Relaxed surfaces of PrPtSn (P-62m)

Miller indices refer to the conventional cell with roughly a = 7.6 Å, c = 4.2 Å. A slab's termination, or an adsorbate's site, needn't be the most stable one. Unless it was free, the lattice is the bulk crystal's, which may come from another functional.

A (11-21) slab (9 Pr, 9 Pt and 9 Sn atoms), relaxed in RPBE with the first 14 atoms held:
27
Lattice="8.8172 0 0 -1.3984 8.7056 0 0 0 22.6846" pbc="T T F"
Sn 5.587 6.556 6.487
Pt 7.354 8.629 6.765
Sn 2.708 0.625 7.066
Sn 0.188 2.773 7.066
Pr 3.454 4.054 7.157
Pr 6.031 1.004 7.673
Pr 0.034 6.114 7.673
Pt 6.416 4.124 7.989
Pt 3.054 6.989 7.989
Sn 0.146 0.172 9.389
Pt 2.007 2.355 9.38
Pr 5.409 6.347 9.894
Sn 4.724 2.94 10.088
Sn 2.153 5.131 10.088
Pr 8.032 3.318 10.456
Pr 2.002 8.456 10.456
Pt 6.405 0.627 10.786
Pt -0.397 6.423 10.786
Pt 4.077 4.784 12.146
Sn 2.147 2.52 12.382
Pr 7.382 8.662 12.661
Sn 6.672 5.345 13.143
Sn 4.219 7.435 13.143
Pr 5.38 2.105 13.243
Pr 1.225 5.646 13.243
Pt 3.093 0.009 13.316
Pt -0.482 3.056 13.316

A (11-21) slab (9 Pr, 9 Pt and 9 Sn atoms), relaxed in RPBE with the first 15 atoms held:
27
Lattice="8.8172 0 0 -1.3984 8.7056 0 0 0 22.6846" pbc="T T F"
Pt 3.097 0.017 6.802
Pt -0.475 3.06 6.802
Pr 5.383 2.111 6.922
Pr 1.231 5.65 6.922
Sn 6.67 5.356 7.014
Sn 4.231 7.435 7.014
Pr 7.385 8.666 7.505
Sn 2.154 2.528 7.772
Pt 4.082 4.79 8.033
Pt 6.415 0.63 9.38
Pt -0.395 6.434 9.38
Pr 8.033 3.32 9.637
Pr 2.004 8.458 9.637
Sn 4.724 2.94 10.097
Sn 2.153 5.131 10.097
Pr 5.431 6.373 10.23
Sn 0.197 0.231 10.72
Pt 1.998 2.344 10.678
Pt 6.427 4.148 12.176
Pt 3.077 7.004 12.176
Pr 6.056 1.015 12.493
Pr 0.042 6.14 12.493
Pr 3.467 4.069 12.992
Sn 2.722 0.66 13.074
Sn 0.22 2.793 13.074
Pt 7.368 8.646 13.347
Sn 5.597 6.568 13.652

A (11-21) slab with H added as an adsorbate (1 H, 9 Pr, 9 Pt and 9 Sn atoms), relaxed in RPBE with the first 14 atoms held:
28
Lattice="8.8172 0 0 -1.3984 8.7056 0 0 0 22.6846" pbc="T T F"
Sn 5.587 6.556 6.487
Pt 7.354 8.629 6.765
Sn 2.708 0.625 7.066
Sn 0.188 2.773 7.066
Pr 3.454 4.054 7.157
Pr 6.031 1.004 7.673
Pr 0.034 6.114 7.673
Pt 6.416 4.124 7.989
Pt 3.054 6.989 7.989
Sn 0.146 0.172 9.389
Pt 2.007 2.355 9.38
Pr 5.409 6.347 9.894
Sn 4.724 2.94 10.088
Sn 2.153 5.131 10.088
Pr 8.034 3.3 10.448
Pr 2.005 8.463 10.48
Pt 6.417 0.628 10.744
Pt -0.394 6.413 10.773
Pt 4.038 4.771 12.147
Sn 2.179 2.489 12.384
Pr 7.403 8.632 12.701
Sn 6.624 5.308 13.125
Sn 4.195 7.474 13.078
Pr 5.371 2.065 13.24
Pt -0.454 3.048 13.299
Pr 1.192 5.643 13.276
Pt 1.626 8.683 13.4
H 0.429 7.81 14.327

A (11-21) slab with H added as an adsorbate (1 H, 9 Pr, 9 Pt and 9 Sn atoms), relaxed in RPBE with the first 15 atoms held:
28
Lattice="8.8172 0 0 -1.3984 8.7056 0 0 0 22.6846" pbc="T T F"
Pt 3.097 0.017 6.802
Pt -0.475 3.06 6.802
Pr 5.383 2.111 6.922
Pr 1.231 5.65 6.922
Sn 6.67 5.356 7.014
Sn 4.231 7.435 7.014
Pr 7.385 8.666 7.505
Sn 2.154 2.528 7.772
Pt 4.082 4.79 8.033
Pt 6.415 0.63 9.38
Pt -0.395 6.434 9.38
Pr 8.033 3.32 9.637
Pr 2.004 8.458 9.637
Sn 4.724 2.94 10.097
Sn 2.153 5.131 10.097
Pr 5.439 6.384 10.253
Pt 1.992 2.338 10.665
Sn 0.169 0.197 10.771
Pt 6.428 4.107 12.195
Pt 3.036 6.996 12.196
Pr 6.069 0.964 12.483
Pr -0.013 6.15 12.481
Pr 3.412 4.004 13.012
Sn 2.697 0.652 13.053
Sn 0.212 2.774 13.055
Pt 7.259 8.536 13.479
Sn 5.484 6.435 13.681
H 7.282 8.611 15.086

A (11-21) slab with CH3 added as an adsorbate (1 C, 3 H, 9 Pr, 9 Pt and 9 Sn atoms), relaxed in RPBE with the first 14 atoms held:
31
Lattice="8.8172 0 0 -1.3984 8.7056 0 0 0 22.6846" pbc="T T F"
Sn 5.587 6.556 6.487
Pt 7.354 8.629 6.765
Sn 2.708 0.625 7.066
Sn 0.188 2.773 7.066
Pr 3.454 4.054 7.157
Pr 6.031 1.004 7.673
Pr 0.034 6.114 7.673
Pt 6.416 4.124 7.989
Pt 3.054 6.989 7.989
Sn 0.146 0.172 9.389
Pt 2.007 2.355 9.38
Pr 5.409 6.347 9.894
Sn 4.724 2.94 10.088
Sn 2.153 5.131 10.088
Pr 1.986 8.457 10.443
Pr 8.027 3.324 10.515
Pt 6.392 0.635 10.776
Pt -0.403 6.414 10.778
Pt 4.048 4.736 12.15
Sn 2.115 2.545 12.367
Pr 7.386 8.675 12.667
Sn 6.671 5.376 13.114
Sn 4.195 7.404 13.075
Pr 1.187 5.616 13.246
Pt 3.092 0.041 13.294
Pr 5.405 2.116 13.29
Pt -0.403 2.854 13.554
C 7.327 2.181 15.338
H 6.938 1.144 15.411
H 6.527 2.871 15.679
H 8.106 2.243 16.112

A (11-21) slab with CH3 added as an adsorbate (1 C, 3 H, 9 Pr, 9 Pt and 9 Sn atoms), relaxed in RPBE with the first 15 atoms held:
31
Lattice="8.8172 0 0 -1.3984 8.7056 0 0 0 22.6846" pbc="T T F"
Pt 3.097 0.017 6.802
Pt -0.475 3.06 6.802
Pr 5.383 2.111 6.922
Pr 1.231 5.65 6.922
Sn 6.67 5.356 7.014
Sn 4.231 7.435 7.014
Pr 7.385 8.666 7.505
Sn 2.154 2.528 7.772
Pt 4.082 4.79 8.033
Pt 6.415 0.63 9.38
Pt -0.395 6.434 9.38
Pr 8.033 3.32 9.637
Pr 2.004 8.458 9.637
Sn 4.724 2.94 10.097
Sn 2.153 5.131 10.097
Pr 5.418 6.357 10.275
Sn 0.199 0.234 10.721
Pt 2.002 2.349 10.693
Pt 6.413 4.114 12.178
Pt 3.045 6.985 12.178
Pr 6.046 1.016 12.471
Pr 0.044 6.131 12.471
Pr 3.425 4.019 12.981
Sn 2.719 0.613 13.074
Sn 0.175 2.781 13.074
Pt 7.38 8.659 13.378
Sn 5.584 6.553 13.608
C 5.06 5.934 15.704
H 4.347 5.093 15.753
H 5.979 5.626 16.218
H 4.608 6.79 16.221

A (11-21) slab with CH3 added as an adsorbate (1 C, 3 H, 9 Pr, 9 Pt and 9 Sn atoms), relaxed in RPBE with the first 15 atoms held:
31
Lattice="8.8172 0 0 -1.3984 8.7056 0 0 0 22.6846" pbc="T T F"
Pt 3.097 0.017 6.802
Pt -0.475 3.06 6.802
Pr 5.383 2.111 6.922
Pr 1.231 5.65 6.922
Sn 6.67 5.356 7.014
Sn 4.231 7.435 7.014
Pr 7.385 8.666 7.505
Sn 2.154 2.528 7.772
Pt 4.082 4.79 8.033
Pt 6.415 0.63 9.38
Pt -0.395 6.434 9.38
Pr 8.033 3.32 9.637
Pr 2.004 8.458 9.637
Sn 4.724 2.94 10.097
Sn 2.153 5.131 10.097
Pr 5.436 6.379 10.24
Pt 1.995 2.341 10.652
Sn 0.166 0.195 10.804
Pt 6.44 4.12 12.19
Pt 3.049 7.01 12.19
Pr 6.117 0.97 12.478
Pr -0.011 6.186 12.474
Sn 2.743 0.685 13.016
Sn 0.245 2.808 13.017
Pr 3.428 4.021 13.002
Pt 7.304 8.556 13.559
Sn 5.489 6.439 13.664
C -1.355 8.685 15.676
H 0.641 0.855 15.951
H 7.87 0.058 16.144
H -0.867 7.784 16.074

A (11-21) slab (12 Pr, 12 Pt and 12 Sn atoms), relaxed in r2SCAN with the first 18 atoms held:
36
Lattice="8.6999 0 0 -1.3689 8.5915 0 0 0 25.4071" pbc="T T F"
Sn 0.15 0.176 10.6
Pt 1.987 2.329 10.593
Pr 5.353 6.274 11.096
Sn 4.667 2.908 11.293
Sn 2.138 5.067 11.293
Pr 7.93 3.286 11.749
Pr 1.997 8.348 11.749
Pt 6.337 0.63 12
Pt -0.375 6.357 12
Sn 2.138 2.505 13.414
Pt 3.975 4.658 13.407
Pr 0.01 0.011 13.909
Sn 6.655 5.238 14.107
Sn 4.125 7.396 14.107
Pr 5.353 2.086 14.563
Pr 1.217 5.615 14.563
Pt 2.981 0.095 14.814
Pt -0.375 2.959 14.814
Sn 5.522 6.472 7.766
Pt 7.263 8.512 8.038
Sn 2.673 0.62 8.321
Sn 0.191 2.737 8.321
Pr 3.413 4 8.362
Pr 5.936 1.003 8.891
Pr 0.056 6.02 8.891
Pt 6.35 4.07 9.243
Pt 3.02 6.911 9.243
Pt 6.026 7.062 16.126
Sn 4.14 4.852 16.429
Pr 1.98 2.32 16.681
Sn 7.552 1.084 17.114
Sn -0.118 7.628 17.114
Pr 7.325 4.413 17.276
Pr 3.205 7.928 17.276
Pt 5.059 2.364 17.352
Pt 1.539 5.368 17.352

A (10-10) slab (6 Pr, 6 Pt and 6 Sn atoms), relaxed in r2SCAN:
18
Lattice="4.1581 0 0 0 7.6419 0 0 0 27.6151" pbc="T T F"
Pr 0 6.01 7.948
Pt 2.079 3.873 8.554
Sn 2.079 0.963 8.651
Pt 0 0.005 10.533
Pr 0 3.08 10.471
Sn 2.079 5.778 10.558
Sn 2.079 0.963 12.152
Pt 2.079 3.83 12.675
Pr 0 6.065 13.245
Pr 0 2.244 14.37
Pt 2.079 0.009 14.94
Sn 2.079 4.784 15.464
Sn 2.079 1.957 17.058
Pt 0 3.826 17.082
Pr 0 6.901 17.145
Sn 2.079 4.784 18.965
Pt 2.079 0.052 19.062
Pr 0 2.189 19.667

A (20-21) slab (12 Pr, 12 Pt and 12 Sn atoms), relaxed in r2SCAN with the first 15 atoms held:
36
Lattice="7.6419 0 0 3.8209 10.6282 0 0 0 25.0843" pbc="T T F"
Pt 3.821 6.254 11.232
Pr 5.39 8.935 11.202
Sn 6.682 0.591 11.67
Pr 4.503 3.254 11.664
Pt 7.642 3.254 11.664
Sn 6.682 5.916 11.657
Pt 3.821 0.253 12.095
Pr 9.211 8.2 12.126
Sn 1.92 4.88 12.958
Pr 1.57 1.561 13.791
Pt 3.821 9.508 13.821
Sn 6.682 9.169 14.247
Sn 6.682 3.845 14.259
Pr 4.503 6.507 14.253
Pt 7.642 6.507 14.253
Sn 5.506 9.004 7.766
Pr 5.415 5.768 8.714
Sn 6.782 2.659 8.884
Sn 10.491 7.928 8.931
Pt 3.978 3.031 8.955
Pr 4.499 0.044 9.054
Pt 3.792 10.541 9.23
Pt 7.578 7.708 9.518
Pr 9.221 4.967 9.555
Sn 1.861 1.645 10.231
Pr 5.365 0.839 14.769
Pt 3.814 3.502 14.773
Sn 9.471 8.155 15.728
Pt 7.765 2.2 16.269
Pr 9.237 4.842 16.392
Pt 7.442 9.866 16.648
Pr 4.482 9.746 16.798
Pt 3.959 6.71 16.965
Sn 2.834 1.801 17.056
Sn 6.757 7.078 17.052
Pr 5.442 3.94 17.202

A (10-11) slab (9 Pr, 9 Pt and 9 Sn atoms), relaxed in r2SCAN with the first 11 atoms held:
27
Lattice="7.6419 0 0 3.8209 7.8159 0 0 0 25.8083" pbc="T T F"
Pr 5.39 5.514 10.987
Sn 1.92 1.106 11.301
Pr 9.211 4.514 11.615
Sn 10.503 7.514 12.185
Pt 7.642 7.054 12.474
Pr 4.503 2.212 13.061
Pt 7.642 2.212 13.061
Pt 3.821 5.186 13.648
Sn 6.682 4.726 13.937
Pr 5.39 7.726 14.508
Sn 1.92 3.318 14.822
Sn 5.706 6.762 7.863
Pr 1.551 2.427 8.279
Sn 3.016 5.353 8.581
Pt 7.664 4.939 9.092
Pt 0.015 0.005 9.65
Pr 8.39 7.81 9.554
Sn 6.57 2.562 10.208
Pt 3.753 2.975 10.164
Pr 9.219 6.704 15.198
Sn 6.515 1.863 15.908
Pt 3.73 1.425 16.021
Pr 4.549 4.41 16.516
Pt 7.616 4.42 16.476
Pt 4.063 7.411 16.978
Sn 6.782 6.778 17.525
Pr 1.472 2.015 17.786
